Relaxed structures: Fm-3m VN(100) on Fm-3m Ir2P(100)

2 cells of VN(100) on 1 of Ir2P(100), with [010] along [011]; the film is strained by −4.6% and −4.6% in the plane and +3.1% along its normal. The learned potential PET-MAD placed the film on the substrate, for up to three pairs of terminations. DFT then relaxed up to 6 Å on each side of the interface, with the rest of the substrate held and the rest of the film rigid, and the same atoms of each slab alone.

The interface (10 Ir, 12 N, 5 P and 12 V atoms), relaxed in r2SCAN+rVV10:
39
Lattice="3.911 0 0 0 3.911 0 0 0 38.4" pbc="T T F"
P 1.956 1.954 6.628
Ir 0.002 1.954 7.875
Ir 1.958 3.909 7.874
P 0.002 0 9.257
Ir 0.002 1.955 10.64
Ir 1.958 3.91 10.639
P 1.956 1.956 12.01
Ir 1.956 0 13.393
Ir 0 1.956 13.393
P 0 0 14.755
Ir 0 1.955 16.142
Ir 1.955 3.91 16.142
P 1.955 1.955 17.453
Ir 0 1.954 18.903
Ir 1.955 3.91 18.903
V 0 3.909 20.728
V 1.956 1.955 20.838
N 0 1.954 21.259
N 1.955 3.91 21.258
N 1.956 1.954 23.12
N 3.91 3.909 23.109
V 0.001 1.953 23.355
V 1.954 3.91 23.355
V 3.91 0.001 25.179
V 1.954 1.956 25.186
N 1.954 0 25.616
N 3.91 1.956 25.616
V 1.954 0.001 27.685
N 3.909 0.001 27.685
N 1.954 1.956 27.685
V 3.909 1.956 27.685
N 0.001 1.951 29.757
N 1.956 3.907 29.757
V 1.956 1.952 29.979
V 0 3.907 29.979
V 1.955 0.007 31.774
V 3.91 1.962 31.774
N 0 0.006 32.072
N 1.956 1.962 32.072

The strained slab of Fm-3m VN(100) alone (12 N and 12 V atoms), relaxed in r2SCAN+rVV10:
24
Lattice="3.911 0 0 0 3.911 0 0 0 24" pbc="T T F"
N 1.842 0.056 6.497
N 3.829 2.011 6.496
V 3.794 0.057 6.823
V 1.877 2.012 6.822
V 1.937 0.075 8.633
V 3.739 2.029 8.633
N 3.875 0.073 8.787
N 1.801 2.03 8.787
N 1.886 0.071 10.812
N 3.789 2.026 10.811
V 3.856 0.07 11.105
V 1.82 2.026 11.105
V 1.859 0.067 13.034
N 3.815 0.067 13.034
N 1.859 2.023 13.034
V 3.815 2.023 13.034
N 1.861 0.062 15.106
N 3.817 2.017 15.106
V 3.816 0.062 15.328
V 1.861 2.018 15.328
V 1.86 0.073 17.123
V 3.815 2.028 17.123
N 3.817 0.073 17.421
N 1.861 2.028 17.421
